Trigonal Cd2Al2O4Se from first principles

Cd2Al2O4Se was built from Mg2Al2S4Se (P-3m1; itself a constructed crystal) by replacing Mg by Cd, then replacing S by O.

How was it computed?
Structure relaxed by r2SCAN+D3(BJ) in the program VASP. Relaxed separately: rev-vdW-DF2 (VASP).

Computing times, on virtual CPUs of a shared Intel Xeon server
Method | k-points | One run
r2SCAN+D3(BJ) (VASP) | 11×11×3 | not given
r2SCAN+D3(BJ) (GPAW) | 11×11×3 | 2.2 min on 8 CPUs
rev-vdW-DF2 (VASP) | 11×11×3 | not given
MS-PBEl (VASP) | 11×11×3 | not given
HSE06+D3(BJ) (VASP) | 12×12×4 | not given
One run is the wall time to compute the 9-atom cell from scratch, at fixed geometry with those k-points, plus any analysis of its bands, orbitals and charges, which differs between methods. HSE06+D3(BJ) (VASP) takes its exact exchange from every second k-point along each axis.

The density of states is a broadened average over interpolated bands, and can be 20% or more from the value at the Fermi level itself.

Where are the atoms?
The crystal is trigonal, P-3m1 (No. 164), with a = 3.436 Å, c = 11.813 Å. Its sites are Cd 2d (1/3, 2/3, 0.1597); Al 2d (2/3, 1/3, 0.4054); O 2d (1/3, 2/3, 0.4337), 2d (2/3, 1/3, 0.2608); Se 1a (0, 0, 0).

What does the calculation predict?
Method | Formation energy (eV/atom) | Volume per atom (Å³) | Density of states at E_F (states/eV per atom)
r2SCAN+D3(BJ) | −2.025 | 13.42 | 0.07
rev-vdW-DF2 | −1.926 | 13.75 | 0.10

It has no band gap in r2SCAN+D3(BJ), and the states at the Fermi level are mainly Se p. It has none in HSE06+D3(BJ) either.